Relaxed structures: P63/mmc Cr2AlC(0001) on Pm-3m VRh3(111)

13 cells of Cr2AlC(0001) on 4 of VRh3(111), with [2-750] along [10-1]; the film is strained by +4.7% and +4.7% in the plane and −3.7% along its normal. The learned potential PET-MAD placed the film on the substrate, for up to three pairs of terminations. DFT then relaxed up to 6 Å on each side of the interface, with the rest of the substrate held and the rest of the film rigid, and the same atoms of each slab alone.

The interface (26 Al, 26 C, 52 Cr, 72 Rh and 24 V atoms), relaxed in r2SCAN+rVV10:
200
Lattice="10.6612 0 0 -5.3306 9.2328 0 0 0 38.4" pbc="T T F"
Rh 0.001 1.569 7.605
Rh 5.332 1.569 7.605
Rh -1.319 3.835 7.602
Rh 1.304 3.842 7.603
Rh 4.012 3.835 7.602
Rh 6.634 3.842 7.603
Rh -2.664 6.186 7.605
Rh 2.666 6.186 7.605
Rh -3.984 8.451 7.602
Rh -1.362 8.459 7.603
Rh 1.347 8.451 7.602
Rh 3.969 8.459 7.603
V 2.668 1.541 7.762
V 7.999 1.541 7.762
V 0.003 6.157 7.762
V 5.333 6.157 7.762
V -0.008 3.082 9.626
V 5.323 3.082 9.626
V -2.673 7.698 9.626
V 2.657 7.698 9.626
Rh 1.324 0.768 9.76
Rh 4 0.769 9.761
Rh 6.655 0.768 9.76
Rh 9.331 0.769 9.761
Rh 2.662 3.086 9.76
Rh 7.992 3.086 9.76
Rh -1.341 5.384 9.76
Rh 1.335 5.385 9.761
Rh 3.989 5.384 9.76
Rh 6.666 5.385 9.761
Rh -0.003 7.703 9.76
Rh 5.327 7.703 9.76
Rh 2.666 0.004 11.923
Rh 7.996 0.004 11.923
Rh 1.334 2.305 11.924
Rh 3.993 2.308 11.924
Rh 6.664 2.305 11.924
Rh 9.323 2.308 11.924
Rh 0 4.62 11.923
Rh 5.331 4.62 11.923
Rh -1.332 6.921 11.924
Rh 1.328 6.925 11.924
Rh 3.999 6.921 11.924
Rh 6.658 6.925 11.924
V 0.005 0.003 11.981
V 5.336 0.003 11.981
V -2.66 4.619 11.981
V 2.671 4.619 11.981
V 2.659 1.534 14.049
V 8.006 1.536 14.049
V 0.001 6.157 14.04
V 5.33 6.165 14.05
Rh -0.004 1.539 14.097
Rh 5.339 1.543 14.093
Rh 1.343 3.831 14.074
Rh 3.996 3.839 14.092
Rh -1.33 3.852 14.097
Rh 6.655 3.855 14.093
Rh -2.692 6.156 14.074
Rh 2.66 6.158 14.096
Rh -3.998 8.468 14.099
Rh -1.332 8.462 14.096
Rh 1.347 8.485 14.076
Rh 4 8.465 14.098
Rh 1.302 5.34 16.216
Rh -1.364 5.45 16.215
Rh 0.062 7.697 16.216
Rh 1.335 0.778 16.281
Rh 4.019 0.776 16.256
Rh 6.681 0.795 16.274
Rh 9.321 0.782 16.283
V -0.026 3.081 16.349
Rh 2.666 3.055 16.268
V 5.331 3.082 16.335
Rh 7.978 3.104 16.257
Rh 3.986 5.368 16.254
Rh 6.633 5.396 16.274
Rh 5.327 7.693 16.282
V -2.642 7.716 16.354
V 2.679 7.672 16.35
V 5.378 0.008 18.342
V 2.647 4.577 18.335
V -2.683 4.661 18.341
Rh 2.667 0.014 18.425
Rh 9.311 2.325 18.431
Rh -0.09 4.633 18.385
Rh 1.374 6.847 18.39
Rh 4.008 6.925 18.429
Rh -1.279 7.004 18.39
V -5.328 9.232 18.42
Rh 1.273 2.312 18.485
Rh 4.024 2.257 18.498
Rh 6.691 2.371 18.498
Rh 5.255 4.623 18.499
Rh -3.967 6.977 18.491
Rh 2.688 9.188 18.492
Cr 4.449 0.271 20.563
Cr 7.299 0.97 20.626
Cr -0.39 1.627 20.597
Cr 2.475 2.423 20.619
Cr 5.318 3.082 20.582
Cr 8.176 3.74 20.56
Cr 0.45 4.464 20.618
Cr 3.304 5.25 20.559
Cr 6.157 5.872 20.618
Cr -1.733 6.604 20.62
Cr 1.209 7.43 20.619
Cr 4.095 8.11 20.599
Cr -3.762 8.755 20.598
C -0.02 6.164 21.515
C 8.989 0.507 21.592
C 1.237 1.191 21.596
C 4.093 1.917 21.612
C 6.936 2.615 21.623
C -0.814 3.317 21.571
C 2.088 4.051 21.608
C 4.906 4.727 21.606
C -2.905 5.393 21.611
C 2.84 6.907 21.571
C 5.707 7.563 21.595
C -2.089 8.275 21.573
C 0.755 9.05 21.616
Cr 10.641 0.009 22.627
Cr 2.84 0.716 22.605
Cr 5.691 1.443 22.64
Cr 8.607 2.133 22.605
Cr 0.823 2.844 22.623
Cr 3.692 3.581 22.634
Cr 6.544 4.241 22.637
Cr -1.231 4.957 22.58
Cr 1.631 5.724 22.578
Cr 4.492 6.413 22.602
Cr -3.319 7.093 22.625
Cr -0.462 7.812 22.583
Cr 2.434 8.557 22.621
Al 4.484 0.231 24.658
Al 7.366 0.964 24.662
Al -0.432 1.675 24.658
Al 2.446 2.371 24.66
Al 5.308 3.089 24.674
Al 8.195 3.801 24.656
Al 0.395 4.517 24.651
Al 3.249 5.229 24.655
Al 6.12 5.926 24.662
Al -1.655 6.628 24.652
Al 1.2 7.349 24.651
Al 4.076 8.051 24.657
Al -3.703 8.768 24.658
Cr 10.644 0.01 26.693
Cr 2.853 0.72 26.693
Cr 5.723 1.43 26.693
Cr 8.594 2.14 26.693
Cr 0.803 2.851 26.693
Cr 3.673 3.561 26.693
Cr 6.543 4.271 26.693
Cr -1.247 4.981 26.693
Cr 1.623 5.691 26.693
Cr 4.493 6.402 26.693
Cr -3.298 7.112 26.693
Cr -0.427 7.822 26.693
Cr 2.443 8.532 26.693
C 9.001 0.484 27.713
C 1.21 1.194 27.713
C 4.081 1.904 27.713
C 6.951 2.614 27.713
C -0.84 3.324 27.713
C 2.031 4.035 27.713
C 4.901 4.745 27.713
C -2.89 5.455 27.713
C -0.02 6.165 27.713
C 2.851 6.875 27.713
C 5.721 7.586 27.713
C -2.07 8.296 27.713
C 0.8 9.006 27.713
Cr 4.492 0.246 28.711
Cr 7.362 0.957 28.711
Cr -0.428 1.667 28.711
Cr 2.442 2.377 28.711
Cr 5.312 3.087 28.711
Cr 8.183 3.797 28.711
Cr 0.392 4.508 28.711
Cr 3.262 5.218 28.711
Cr 6.132 5.928 28.711
Cr -1.659 6.638 28.711
Cr 1.212 7.349 28.711
Cr 4.082 8.059 28.711
Cr -3.709 8.769 28.711
Al 10.646 0.012 30.811
Al 2.855 0.722 30.811
Al 5.725 1.432 30.811
Al 8.596 2.143 30.811
Al 0.805 2.853 30.811
Al 3.675 3.563 30.811
Al 6.545 4.273 30.811
Al -1.245 4.984 30.811
Al 1.625 5.694 30.811
Al 4.495 6.404 30.811
Al -3.296 7.114 30.811
Al -0.425 7.824 30.811
Al 2.445 8.535 30.811

The strained slab of P63/mmc Cr2AlC(0001) alone (26 Al, 26 C and 52 Cr atoms), relaxed in r2SCAN+rVV10:
104
Lattice="10.6612 0 0 -5.3306 9.2328 0 0 0 24" pbc="T T F"
Cr 4.491 0.248 6.913
Cr 7.361 0.958 6.913
Cr -0.43 1.668 6.913
Cr 2.44 2.379 6.913
Cr 5.311 3.089 6.913
Cr 8.181 3.799 6.913
Cr 0.39 4.509 6.913
Cr 3.26 5.219 6.913
Cr 6.131 5.93 6.913
Cr -1.66 6.64 6.913
Cr 1.21 7.35 6.913
Cr 4.081 8.06 6.913
Cr -3.71 8.771 6.913
C 9.002 0.485 7.854
C 1.211 1.196 7.854
C 4.082 1.906 7.854
C 6.952 2.616 7.854
C -0.839 3.326 7.854
C 2.031 4.036 7.854
C 4.902 4.747 7.854
C -2.889 5.457 7.854
C -0.019 6.167 7.854
C 2.851 6.877 7.854
C 5.722 7.588 7.854
C -2.069 8.298 7.854
C 0.801 9.008 7.854
Cr 10.643 0.013 8.898
Cr 2.853 0.723 8.898
Cr 5.723 1.433 8.898
Cr 8.593 2.143 8.898
Cr 0.802 2.854 8.898
Cr 3.673 3.564 8.898
Cr 6.543 4.274 8.898
Cr -1.248 4.984 8.898
Cr 1.622 5.695 8.898
Cr 4.493 6.405 8.898
Cr -3.298 7.115 8.898
Cr -0.428 7.825 8.898
Cr 2.442 8.535 8.898
Al 4.49 0.249 10.935
Al 7.361 0.96 10.935
Al -0.43 1.67 10.935
Al 2.44 2.38 10.935
Al 5.31 3.09 10.935
Al 8.181 3.8 10.935
Al 0.39 4.511 10.935
Al 3.26 5.221 10.935
Al 6.13 5.931 10.935
Al -1.66 6.641 10.935
Al 1.21 7.352 10.935
Al 4.08 8.062 10.935
Al -3.711 8.772 10.935
Cr 10.643 0.014 12.97
Cr 2.853 0.724 12.97
Cr 5.723 1.434 12.97
Cr 8.593 2.144 12.97
Cr 0.802 2.855 12.97
Cr 3.673 3.565 12.97
Cr 6.543 4.275 12.97
Cr -1.248 4.985 12.97
Cr 1.622 5.696 12.97
Cr 4.493 6.406 12.97
Cr -3.298 7.116 12.97
Cr -0.428 7.826 12.97
Cr 2.442 8.536 12.97
C 9.001 0.488 13.991
C 1.21 1.198 13.991
C 4.08 1.908 13.991
C 6.951 2.618 13.991
C -0.84 3.328 13.991
C 2.03 4.039 13.991
C 4.9 4.749 13.991
C -2.89 5.459 13.991
C -0.02 6.169 13.991
C 2.85 6.88 13.991
C 5.721 7.59 13.991
C -2.07 8.3 13.991
C 0.8 9.01 13.991
Cr 4.492 0.25 14.988
Cr 7.362 0.961 14.988
Cr -0.429 1.671 14.988
Cr 2.442 2.381 14.988
Cr 5.312 3.091 14.988
Cr 8.182 3.801 14.988
Cr 0.391 4.512 14.988
Cr 3.262 5.222 14.988
Cr 6.132 5.932 14.988
Cr -1.659 6.642 14.988
Cr 1.211 7.353 14.988
Cr 4.082 8.063 14.988
Cr -3.709 8.773 14.988
Al 10.645 0.016 17.088
Al 2.855 0.726 17.088
Al 5.725 1.436 17.088
Al 8.595 2.147 17.088
Al 0.804 2.857 17.088
Al 3.675 3.567 17.088
Al 6.545 4.277 17.088
Al -1.246 4.987 17.088
Al 1.624 5.698 17.088
Al 4.495 6.408 17.088
Al -3.296 7.118 17.088
Al -0.426 7.828 17.088
Al 2.445 8.539 17.088

The interface (26 Al, 26 C, 52 Cr, 72 Rh and 24 V atoms), relaxed in r2SCAN+rVV10:
200
Lattice="10.6612 0 0 -5.3306 9.2328 0 0 0 38.4" pbc="T T F"
Rh 0.001 1.569 7.665
Rh 5.332 1.569 7.665
Rh -1.319 3.835 7.663
Rh 1.304 3.842 7.663
Rh 4.012 3.835 7.663
Rh 6.634 3.842 7.663
Rh -2.664 6.186 7.665
Rh 2.666 6.186 7.665
Rh -3.984 8.451 7.663
Rh -1.362 8.459 7.663
Rh 1.347 8.451 7.663
Rh 3.969 8.459 7.663
V 2.668 1.541 7.822
V 7.999 1.541 7.822
V 0.003 6.157 7.822
V 5.333 6.157 7.822
V -0.008 3.082 9.686
V 5.323 3.082 9.686
V -2.673 7.698 9.686
V 2.657 7.698 9.686
Rh 1.324 0.768 9.821
Rh 4 0.769 9.821
Rh 6.655 0.768 9.821
Rh 9.331 0.769 9.821
Rh 2.662 3.086 9.821
Rh 7.992 3.086 9.821
Rh -1.341 5.384 9.821
Rh 1.335 5.385 9.821
Rh 3.989 5.384 9.821
Rh 6.666 5.385 9.821
Rh -0.003 7.703 9.821
Rh 5.327 7.703 9.821
V 0.005 0.003 12.042
Rh 2.666 0.004 11.983
V 5.336 0.003 12.042
Rh 7.996 0.004 11.983
Rh 1.334 2.305 11.984
Rh 3.993 2.308 11.985
Rh 6.664 2.305 11.984
Rh 9.323 2.308 11.985
V -2.66 4.619 12.042
Rh 0 4.62 11.983
V 2.671 4.619 12.042
Rh 5.331 4.62 11.983
Rh -1.332 6.921 11.984
Rh 1.328 6.925 11.985
Rh 3.999 6.921 11.984
Rh 6.658 6.925 11.985
V 2.662 1.537 14.055
Rh 5.329 1.544 14.149
V 7.995 1.532 14.06
Rh 1.325 3.85 14.146
Rh -1.334 3.853 14.146
Rh 4.003 3.853 14.144
V 0.007 6.149 14.054
V 5.338 6.15 14.067
Rh -1.342 8.471 14.146
Rh 1.334 8.455 14.139
Rh -0.018 1.542 14.168
Rh 6.662 3.859 14.16
Rh -2.665 6.164 14.153
Rh 2.672 6.155 14.167
Rh -4.002 8.466 14.168
Rh 3.995 8.455 14.161
Rh 6.666 0.745 16.287
Rh 9.292 0.743 16.341
Rh 1.296 0.79 16.339
Rh 3.973 0.79 16.295
Rh 2.647 3.066 16.277
Rh 8.01 3.066 16.315
Rh -1.313 5.39 16.309
Rh 1.333 5.371 16.32
Rh 4.041 5.373 16.347
Rh 6.689 5.429 16.347
Rh -0.001 7.67 16.277
Rh 5.318 7.682 16.365
V 0.004 3.083 16.478
V 5.403 3.085 16.453
V -2.685 7.745 16.451
V 2.662 7.655 16.48
V 10.634 0.004 18.328
V -2.6 4.575 18.288
V 2.719 4.604 18.274
V -0.093 9.198 18.261
Rh 6.691 2.23 18.465
Rh 1.371 2.396 18.523
Rh 4.045 2.411 18.452
Rh 1.285 6.884 18.516
Rh -1.374 6.975 18.481
Rh 2.658 0.113 18.573
Rh 9.33 2.266 18.557
Rh -0.041 4.627 18.595
Rh 5.509 4.605 18.618
Rh 3.974 6.852 18.63
Rh -3.995 7.015 18.623
Rh 2.571 9.159 18.58
Al 8.836 0.826 20.647
Al 3.642 1.533 20.649
Al 6.015 2.998 20.629
Al -1.246 3.594 20.642
Al 1.503 4.014 20.613
Al -0.272 6.327 20.603
Al 2.478 7.243 20.645
Al -2.446 8.08 20.607
Al 6.16 0.233 20.667
Al 0.892 1.258 20.663
Al 4.184 5.037 20.661
Al 7.15 5.546 20.672
Al 5.297 7.715 20.686
Cr 10.235 0.161 22.709
Cr 2.407 0.855 22.746
Cr 5.269 1.596 22.733
Cr 8.134 2.301 22.698
Cr 0.354 3.003 22.714
Cr 3.203 3.745 22.705
Cr 6.046 4.44 22.746
Cr -1.733 5.138 22.687
Cr 1.185 5.869 22.707
Cr 4.036 6.59 22.744
Cr -3.753 7.242 22.735
Cr -0.863 7.993 22.693
Cr 2.031 8.711 22.757
C 4.055 0.399 23.724
C 6.923 1.133 23.726
C -0.881 1.833 23.702
C 1.991 2.534 23.709
C 4.835 3.249 23.726
C 7.718 3.962 23.704
C -0.068 4.675 23.687
C 2.806 5.38 23.724
C 5.669 6.091 23.746
C -2.092 6.798 23.702
C 0.772 7.513 23.703
C 3.653 8.236 23.744
C -4.141 8.91 23.738
Cr 8.574 0.666 24.742
Cr 0.764 1.355 24.743
Cr 3.626 2.068 24.741
Cr 6.502 2.78 24.742
Cr -1.297 3.494 24.726
Cr 1.572 4.198 24.735
Cr 7.325 5.611 24.748
Cr -0.465 6.325 24.722
Cr -2.497 8.439 24.744
Cr 0.362 9.166 24.74
Cr 4.433 4.908 24.755
Cr 2.4 7.037 24.753
Cr 5.282 7.751 24.759
Al 10.193 0.171 26.775
Al 2.402 0.882 26.775
Al 5.273 1.592 26.775
Al 8.143 2.302 26.775
Al 0.352 3.012 26.775
Al 3.222 3.723 26.775
Al 6.093 4.433 26.775
Al -1.698 5.143 26.775
Al 1.172 5.853 26.775
Al 4.043 6.563 26.775
Al -3.748 7.274 26.775
Al -0.878 7.984 26.775
Al 1.992 8.694 26.775
Cr 8.553 0.65 28.834
Cr 0.762 1.36 28.834
Cr 3.632 2.07 28.834
Cr 6.503 2.78 28.834
Cr -1.288 3.491 28.834
Cr 1.582 4.201 28.834
Cr 4.452 4.911 28.834
Cr 7.323 5.621 28.834
Cr -0.468 6.332 28.834
Cr 2.402 7.042 28.834
Cr 5.272 7.752 28.834
Cr -2.518 8.462 28.834
Cr 0.352 9.172 28.834
C 4.042 0.411 29.876
C 6.912 1.121 29.876
C -0.879 1.832 29.876
C 1.992 2.542 29.876
C 4.862 3.252 29.876
C 7.732 3.962 29.876
C -0.059 4.673 29.876
C 2.812 5.383 29.876
C 5.682 6.093 29.876
C -2.109 6.803 29.876
C 0.762 7.513 29.876
C 3.632 8.224 29.876
C -4.159 8.934 29.876
Cr 10.194 0.174 30.776
Cr 2.403 0.884 30.776
Cr 5.273 1.595 30.776
Cr 8.143 2.305 30.776
Cr 0.353 3.015 30.776
Cr 3.223 3.725 30.776
Cr 6.093 4.435 30.776
Cr -1.698 5.146 30.776
Cr 1.173 5.856 30.776
Cr 4.043 6.566 30.776
Cr -3.748 7.276 30.776
Cr -0.877 7.987 30.776
Cr 1.993 8.697 30.776

The strained slab of P63/mmc Cr2AlC(0001) alone (26 Al, 26 C and 52 Cr atoms), relaxed in r2SCAN+rVV10:
104
Lattice="10.6612 0 0 -5.3306 9.2328 0 0 0 24" pbc="T T F"
Al 8.588 0.606 6.992
Al 0.797 1.316 6.992
Al 3.668 2.027 6.992
Al 6.538 2.737 6.992
Al -1.253 3.447 6.992
Al 1.617 4.157 6.992
Al 4.488 4.867 6.992
Al 7.358 5.578 6.992
Al -0.433 6.288 6.992
Al 2.438 6.998 6.992
Al 5.308 7.708 6.992
Al -2.483 8.418 6.992
Al 0.387 9.129 6.992
Cr 10.224 0.132 9.013
Cr 2.433 0.843 9.013
Cr 5.303 1.553 9.013
Cr 8.174 2.263 9.013
Cr 0.383 2.973 9.013
Cr 3.253 3.683 9.013
Cr 6.123 4.394 9.013
Cr -1.667 5.104 9.013
Cr 1.203 5.814 9.013
Cr 4.073 6.524 9.013
Cr -3.718 7.234 9.013
Cr -0.847 7.945 9.013
Cr 2.023 8.655 9.013
C 4.075 0.369 10.032
C 6.945 1.079 10.032
C -0.846 1.79 10.032
C 2.025 2.5 10.032
C 4.895 3.21 10.032
C 7.765 3.92 10.032
C -0.026 4.631 10.032
C 2.845 5.341 10.032
C 5.715 6.051 10.032
C -2.076 6.761 10.032
C 0.795 7.471 10.032
C 3.665 8.182 10.032
C -4.126 8.892 10.032
Cr 8.587 0.606 11.049
Cr 0.796 1.316 11.049
Cr 3.667 2.026 11.049
Cr 6.537 2.737 11.049
Cr -1.254 3.447 11.049
Cr 1.616 4.157 11.049
Cr 4.487 4.867 11.049
Cr 7.357 5.578 11.049
Cr -0.434 6.288 11.049
Cr 2.436 6.998 11.049
Cr 5.307 7.708 11.049
Cr -2.484 8.418 11.049
Cr 0.386 9.129 11.049
Al 10.226 0.131 13.083
Al 2.435 0.841 13.083
Al 5.305 1.551 13.083
Al 8.175 2.261 13.083
Al 0.384 2.971 13.083
Al 3.255 3.682 13.083
Al 6.125 4.392 13.083
Al -1.666 5.102 13.083
Al 1.205 5.812 13.083
Al 4.075 6.522 13.083
Al -3.716 7.233 13.083
Al -0.846 7.943 13.083
Al 2.025 8.653 13.083
Cr 8.585 0.609 15.143
Cr 0.794 1.319 15.143
Cr 3.665 2.029 15.143
Cr 6.535 2.74 15.143
Cr -1.256 3.45 15.143
Cr 1.614 4.16 15.143
Cr 4.485 4.87 15.143
Cr 7.355 5.58 15.143
Cr -0.436 6.291 15.143
Cr 2.434 7.001 15.143
Cr 5.305 7.711 15.143
Cr -2.486 8.421 15.143
Cr 0.384 9.131 15.143
C 4.074 0.37 16.185
C 6.945 1.081 16.185
C -0.846 1.791 16.185
C 2.024 2.501 16.185
C 4.894 3.211 16.185
C 7.765 3.921 16.185
C -0.026 4.632 16.185
C 2.844 5.342 16.185
C 5.715 6.052 16.185
C -2.076 6.762 16.185
C 0.794 7.473 16.185
C 3.664 8.183 16.185
C -4.127 8.893 16.185
Cr 10.226 0.133 17.084
Cr 2.435 0.843 17.084
Cr 5.306 1.554 17.084
Cr 8.176 2.264 17.084
Cr 0.385 2.974 17.084
Cr 3.256 3.684 17.084
Cr 6.126 4.394 17.084
Cr -1.665 5.105 17.084
Cr 1.205 5.815 17.084
Cr 4.076 6.525 17.084
Cr -3.715 7.235 17.084
Cr -0.845 7.946 17.084
Cr 2.025 8.656 17.084
